Relaxed structures: Cmcm Nb2B3(010) on R-3m KLaO2(0001)

9 cells of Nb2B3(010) on 8 of KLaO2(0001), with [10-2] along [11-20]; the film is strained by +4.9% and −2.4% in the plane and −0.4% along its normal. The learned potential PET-MAD placed the film on the substrate, for up to three pairs of terminations. DFT then relaxed up to 6 Å on each side of the interface, with the rest of the substrate held and the rest of the film rigid, and the same atoms of each slab alone.

The interface (108 B, 24 K, 24 La, 72 Nb and 48 O atoms), relaxed in r2SCAN+rVV10:
276
Lattice="3.7033 -6.4143 0 12.9615 3.2071 0 0 0 53.76" pbc="T T F"
K 5.389 -3.305 7.45
K 12.796 -3.305 7.45
K 3.538 -0.098 7.45
K 10.944 -0.098 7.45
O 7.294 -4.34 9.013
O 5.442 -1.133 9.013
O 12.849 -1.133 9.013
O 10.997 2.075 9.013
O 3.761 -4.242 9.208
O 11.167 -4.242 9.208
O 1.909 -1.035 9.208
O 9.316 -1.035 9.208
La 7.411 -2.132 10.152
La 14.817 -2.132 10.152
La 5.559 1.075 10.152
La 12.966 1.075 10.152
La 5.539 -5.351 10.392
La 3.687 -2.144 10.392
La 11.094 -2.144 10.392
La 9.242 1.063 10.392
O 9.197 -3.243 11.448
O 7.345 -0.036 11.448
O 14.752 -0.036 11.448
O 12.9 3.171 11.448
O 5.597 -3.181 11.527
O 13.004 -3.181 11.527
O 3.746 0.026 11.527
O 11.152 0.026 11.527
K 3.703 -4.276 13.354
K 7.407 -4.276 13.354
K 11.11 -4.276 13.354
K 1.852 -1.069 13.354
K 5.555 -1.069 13.354
K 9.258 -1.069 13.354
K 12.962 -1.069 13.354
K 11.11 2.138 13.354
O 5.555 -5.345 15.238
O 3.703 -2.138 15.238
O 7.407 -2.138 15.238
O 11.11 -2.138 15.238
O 14.813 -2.138 15.238
O 5.555 1.069 15.238
O 9.258 1.069 15.238
O 12.962 1.069 15.238
La 1.852 -3.207 16.436
La 5.555 -3.207 16.436
La 9.258 -3.207 16.436
La 12.962 -3.207 16.436
La 0 0 16.436
La 3.703 0 16.436
La 7.407 0 16.436
La 11.11 0 16.436
O 3.703 -4.276 17.635
O 7.407 -4.276 17.635
O 11.11 -4.276 17.635
O 1.852 -1.069 17.635
O 5.555 -1.069 17.635
O 9.258 -1.069 17.635
O 12.962 -1.069 17.635
O 11.11 2.138 17.635
K 5.555 -5.345 19.519
K 3.703 -2.138 19.519
K 7.407 -2.138 19.519
K 11.11 -2.138 19.519
K 14.813 -2.138 19.519
K 5.555 1.069 19.519
K 9.258 1.069 19.519
K 12.962 1.069 19.519
O 5.503 -3.235 21.322
O 12.911 -3.234 21.32
O 3.653 -0.027 21.323
O 11.057 -0.027 21.325
O 3.772 -6.37 21.426
O 1.923 -3.165 21.425
O 9.327 -3.163 21.426
O 7.477 0.041 21.425
La 5.565 -1.063 22.449
La 12.971 -1.061 22.448
La 7.415 -4.267 22.45
La 11.119 2.146 22.451
La 3.693 -4.281 22.727
La 11.101 -4.279 22.72
La 1.844 -1.071 22.732
La 9.249 -1.072 22.739
O 7.327 -2.181 23.627
O 14.734 -2.18 23.623
O 5.485 1.03 23.618
O 12.89 1.029 23.622
O 5.685 -5.268 23.823
O 3.834 -2.058 23.828
O 11.239 -2.059 23.825
O 9.39 1.147 23.825
K 5.709 -3.12 25.424
K 13.109 -3.118 25.415
K 3.904 0.11 25.417
K 11.313 0.109 25.426
Nb 3.785 -4.785 28.933
Nb 3.58 -1.577 28.944
Nb 6.878 -1.583 28.939
Nb 10.163 -1.576 28.938
Nb 13.46 -1.581 28.947
Nb 6.667 1.627 28.93
Nb 9.96 1.63 28.949
Nb 13.254 1.625 28.933
Nb 7.08 -4.785 28.951
B 2.04 -3.182 29.616
B 5.329 -3.183 29.616
B 8.626 -3.182 29.618
B 11.912 -3.184 29.617
B 15.209 -3.182 29.619
B 1.83 0.024 29.617
B 5.127 0.026 29.618
B 8.415 0.024 29.616
B 11.709 0.025 29.616
B 5.43 -4.785 30.531
B 8.73 -4.786 30.532
B 1.934 -1.578 30.531
B 5.229 -1.579 30.53
B 8.52 -1.578 30.532
B 11.81 -1.578 30.531
B 15.106 -1.579 30.533
B 8.31 1.629 30.531
B 11.61 1.628 30.531
Nb 3.685 -3.181 31.478
Nb 6.977 -3.182 31.479
Nb 10.269 -3.182 31.477
Nb 13.56 -3.182 31.48
Nb 0.188 0.025 31.478
Nb 3.479 0.026 31.479
Nb 6.771 0.025 31.477
Nb 10.062 0.026 31.478
Nb 13.355 0.025 31.478
B 5.433 -4.784 32.365
B 8.726 -4.786 32.365
B 1.936 -1.578 32.364
B 5.228 -1.578 32.365
B 8.52 -1.578 32.365
B 11.811 -1.578 32.365
B 15.104 -1.579 32.365
B 8.313 1.63 32.365
B 11.607 1.628 32.365
B 2.039 -3.182 33.258
B 5.33 -3.182 33.259
B 8.623 -3.182 33.258
B 11.914 -3.182 33.259
B 15.207 -3.182 33.258
B 1.833 0.025 33.258
B 5.126 0.025 33.259
B 8.416 0.025 33.258
B 11.709 0.025 33.259
Nb 3.788 -4.785 34.146
Nb 7.08 -4.785 34.146
Nb 3.582 -1.578 34.146
Nb 6.874 -1.578 34.146
Nb 10.166 -1.578 34.146
Nb 13.458 -1.578 34.146
Nb 6.668 1.629 34.146
Nb 9.96 1.629 34.146
Nb 13.252 1.629 34.146
B 2.038 -3.182 35.048
B 5.33 -3.182 35.048
B 8.622 -3.182 35.048
B 11.914 -3.182 35.048
B 15.205 -3.182 35.048
B 1.832 0.025 35.048
B 5.124 0.025 35.048
B 8.416 0.025 35.048
B 11.708 0.025 35.048
B 5.431 -4.786 36.016
B 8.723 -4.786 36.016
B 1.934 -1.579 36.016
B 5.226 -1.579 36.016
B 8.518 -1.579 36.016
B 11.809 -1.579 36.016
B 15.101 -1.579 36.016
B 8.312 1.628 36.016
B 11.604 1.628 36.016
Nb 3.683 -3.182 36.739
Nb 6.974 -3.182 36.739
Nb 10.266 -3.182 36.739
Nb 13.558 -3.182 36.739
Nb 0.185 0.025 36.739
Nb 3.477 0.025 36.739
Nb 6.769 0.025 36.739
Nb 10.06 0.025 36.739
Nb 13.352 0.025 36.739
Nb 5.431 -4.786 38.579
Nb 8.723 -4.786 38.579
Nb 1.934 -1.579 38.579
Nb 5.226 -1.579 38.579
Nb 8.518 -1.579 38.579
Nb 11.809 -1.579 38.579
Nb 15.101 -1.579 38.579
Nb 8.312 1.628 38.579
Nb 11.604 1.628 38.579
B 3.684 -3.184 39.302
B 6.975 -3.184 39.302
B 10.267 -3.184 39.302
B 13.559 -3.184 39.302
B 0.186 0.023 39.302
B 3.478 0.023 39.302
B 6.77 0.023 39.302
B 10.061 0.023 39.302
B 13.353 0.023 39.302
B 3.787 -4.786 40.27
B 7.079 -4.786 40.27
B 3.582 -1.579 40.27
B 6.873 -1.579 40.27
B 10.165 -1.579 40.27
B 13.457 -1.579 40.27
B 6.668 1.628 40.27
B 9.959 1.628 40.27
B 13.251 1.628 40.27
Nb 2.039 -3.182 41.171
Nb 5.331 -3.182 41.171
Nb 8.623 -3.182 41.171
Nb 11.915 -3.182 41.171
Nb 15.207 -3.182 41.171
Nb 1.834 0.025 41.171
Nb 5.125 0.025 41.171
Nb 8.417 0.025 41.171
Nb 11.709 0.025 41.171
B 3.787 -4.788 42.049
B 7.079 -4.788 42.049
B 3.582 -1.58 42.049
B 6.873 -1.58 42.049
B 10.165 -1.58 42.049
B 13.457 -1.58 42.049
B 6.668 1.627 42.049
B 9.959 1.627 42.049
B 13.251 1.627 42.049
B 3.684 -3.183 42.937
B 6.976 -3.183 42.937
B 10.267 -3.183 42.937
B 13.559 -3.183 42.937
B 0.186 0.024 42.937
B 3.478 0.024 42.937
B 6.77 0.024 42.937
B 10.062 0.024 42.937
B 13.353 0.024 42.937
Nb 5.434 -4.787 43.822
Nb 8.726 -4.787 43.822
Nb 1.936 -1.579 43.822
Nb 5.228 -1.579 43.822
Nb 8.52 -1.579 43.822
Nb 11.812 -1.58 43.822
Nb 15.104 -1.579 43.822
Nb 8.314 1.628 43.822
Nb 11.606 1.628 43.822
B 3.684 -3.184 44.726
B 6.976 -3.184 44.726
B 10.268 -3.184 44.726
B 13.56 -3.184 44.726
B 0.187 0.023 44.726
B 3.478 0.023 44.726
B 6.77 0.023 44.726
B 10.062 0.023 44.726
B 13.354 0.023 44.726
B 3.787 -4.791 45.668
B 7.078 -4.791 45.668
B 3.581 -1.584 45.668
B 6.873 -1.584 45.668
B 10.164 -1.584 45.668
B 13.456 -1.584 45.668
B 6.667 1.623 45.668
B 9.959 1.623 45.668
B 13.25 1.623 45.668
Nb 2.038 -3.186 46.36
Nb 5.33 -3.186 46.36
Nb 8.621 -3.186 46.36
Nb 11.913 -3.186 46.36
Nb 15.205 -3.186 46.36
Nb 1.832 0.021 46.36
Nb 5.124 0.021 46.36
Nb 8.416 0.021 46.36
Nb 11.707 0.021 46.36

The strained slab of Cmcm Nb2B3(010) alone (108 B and 72 Nb atoms), relaxed in r2SCAN+rVV10:
180
Lattice="3.7033 -6.4143 0 12.9615 3.2071 0 0 0 30.72" pbc="T T F"
Nb 3.789 -4.782 6.646
Nb 7.081 -4.782 6.646
Nb 3.583 -1.575 6.646
Nb 6.875 -1.575 6.646
Nb 10.167 -1.575 6.646
Nb 13.459 -1.575 6.646
Nb 6.67 1.632 6.646
Nb 9.961 1.633 6.646
Nb 13.253 1.633 6.646
B 2.04 -3.178 7.317
B 5.332 -3.178 7.317
B 8.624 -3.178 7.317
B 11.916 -3.178 7.317
B 15.208 -3.178 7.317
B 1.835 0.029 7.317
B 5.126 0.029 7.317
B 8.418 0.029 7.317
B 11.71 0.029 7.317
B 5.435 -4.782 8.234
B 8.727 -4.782 8.234
B 1.937 -1.574 8.234
B 5.229 -1.574 8.234
B 8.521 -1.574 8.234
B 11.813 -1.574 8.234
B 15.105 -1.574 8.234
B 8.315 1.633 8.234
B 11.607 1.633 8.234
Nb 3.686 -3.177 9.179
Nb 6.978 -3.177 9.179
Nb 10.27 -3.178 9.179
Nb 13.562 -3.177 9.179
Nb 0.189 0.029 9.179
Nb 3.48 0.029 9.179
Nb 6.772 0.03 9.179
Nb 10.064 0.03 9.179
Nb 13.356 0.03 9.179
B 5.435 -4.781 10.068
B 8.727 -4.781 10.068
B 1.937 -1.574 10.068
B 5.229 -1.574 10.068
B 8.521 -1.574 10.068
B 11.813 -1.574 10.068
B 15.105 -1.574 10.068
B 8.315 1.633 10.068
B 11.607 1.633 10.068
B 2.04 -3.178 10.961
B 5.332 -3.178 10.961
B 8.624 -3.178 10.961
B 11.916 -3.178 10.961
B 15.207 -3.178 10.961
B 1.834 0.029 10.961
B 5.126 0.029 10.961
B 8.418 0.029 10.961
B 11.71 0.029 10.961
Nb 3.789 -4.781 11.848
Nb 7.081 -4.781 11.848
Nb 3.584 -1.574 11.848
Nb 6.875 -1.574 11.848
Nb 10.167 -1.574 11.848
Nb 13.459 -1.574 11.848
Nb 6.67 1.633 11.848
Nb 9.961 1.633 11.848
Nb 13.253 1.633 11.848
B 2.039 -3.178 12.75
B 5.331 -3.178 12.75
B 8.623 -3.178 12.75
B 11.915 -3.178 12.75
B 15.207 -3.178 12.75
B 1.834 0.029 12.75
B 5.125 0.029 12.75
B 8.417 0.029 12.75
B 11.709 0.029 12.75
B 5.433 -4.782 13.718
B 8.724 -4.782 13.718
B 1.935 -1.575 13.718
B 5.227 -1.575 13.718
B 8.519 -1.575 13.718
B 11.81 -1.575 13.718
B 15.102 -1.575 13.718
B 8.313 1.632 13.718
B 11.605 1.632 13.718
Nb 3.684 -3.179 14.441
Nb 6.976 -3.179 14.441
Nb 10.268 -3.179 14.441
Nb 13.559 -3.179 14.441
Nb 0.186 0.028 14.441
Nb 3.478 0.029 14.441
Nb 6.77 0.028 14.441
Nb 10.062 0.029 14.441
Nb 13.354 0.028 14.441
Nb 5.433 -4.782 16.281
Nb 8.724 -4.782 16.281
Nb 1.935 -1.575 16.281
Nb 5.227 -1.575 16.281
Nb 8.519 -1.575 16.281
Nb 11.81 -1.575 16.281
Nb 15.102 -1.575 16.281
Nb 8.313 1.632 16.281
Nb 11.605 1.632 16.281
B 3.685 -3.18 17.004
B 6.977 -3.18 17.004
B 10.268 -3.18 17.004
B 13.56 -3.18 17.004
B 0.187 0.027 17.004
B 3.479 0.027 17.004
B 6.771 0.027 17.004
B 10.063 0.027 17.004
B 13.354 0.027 17.004
B 3.789 -4.783 17.972
B 7.08 -4.783 17.972
B 3.583 -1.575 17.972
B 6.875 -1.575 17.972
B 10.166 -1.575 17.972
B 13.458 -1.575 17.972
B 6.669 1.632 17.972
B 9.961 1.632 17.972
B 13.252 1.632 17.972
Nb 2.041 -3.178 18.873
Nb 5.332 -3.179 18.873
Nb 8.624 -3.178 18.873
Nb 11.916 -3.178 18.873
Nb 15.208 -3.178 18.873
Nb 1.835 0.029 18.873
Nb 5.127 0.029 18.873
Nb 8.419 0.029 18.873
Nb 11.71 0.029 18.873
B 3.788 -4.784 19.751
B 7.08 -4.784 19.751
B 3.583 -1.577 19.751
B 6.875 -1.577 19.751
B 10.166 -1.577 19.751
B 13.458 -1.577 19.751
B 6.669 1.631 19.751
B 9.961 1.631 19.751
B 13.252 1.63 19.751
B 3.685 -3.179 20.639
B 6.977 -3.179 20.639
B 10.268 -3.179 20.639
B 13.56 -3.179 20.639
B 0.187 0.028 20.639
B 3.479 0.028 20.639
B 6.771 0.028 20.639
B 10.063 0.028 20.639
B 13.355 0.028 20.639
Nb 5.435 -4.783 21.524
Nb 8.727 -4.783 21.524
Nb 1.938 -1.576 21.524
Nb 5.229 -1.576 21.524
Nb 8.521 -1.576 21.524
Nb 11.813 -1.576 21.524
Nb 15.105 -1.576 21.524
Nb 8.315 1.631 21.524
Nb 11.607 1.631 21.524
B 3.685 -3.18 22.428
B 6.977 -3.18 22.428
B 10.269 -3.18 22.428
B 13.561 -3.18 22.428
B 0.188 0.027 22.428
B 3.48 0.027 22.428
B 6.771 0.027 22.428
B 10.063 0.027 22.428
B 13.355 0.027 22.428
B 3.788 -4.787 23.371
B 7.08 -4.787 23.371
B 3.582 -1.58 23.371
B 6.874 -1.58 23.371
B 10.166 -1.58 23.371
B 13.457 -1.58 23.371
B 6.668 1.627 23.371
B 9.96 1.627 23.371
B 13.252 1.627 23.371
Nb 2.039 -3.182 24.062
Nb 5.331 -3.182 24.062
Nb 8.623 -3.182 24.062
Nb 11.914 -3.182 24.062
Nb 15.206 -3.182 24.062
Nb 1.833 0.025 24.062
Nb 5.125 0.025 24.062
Nb 8.417 0.025 24.062
Nb 11.709 0.025 24.062
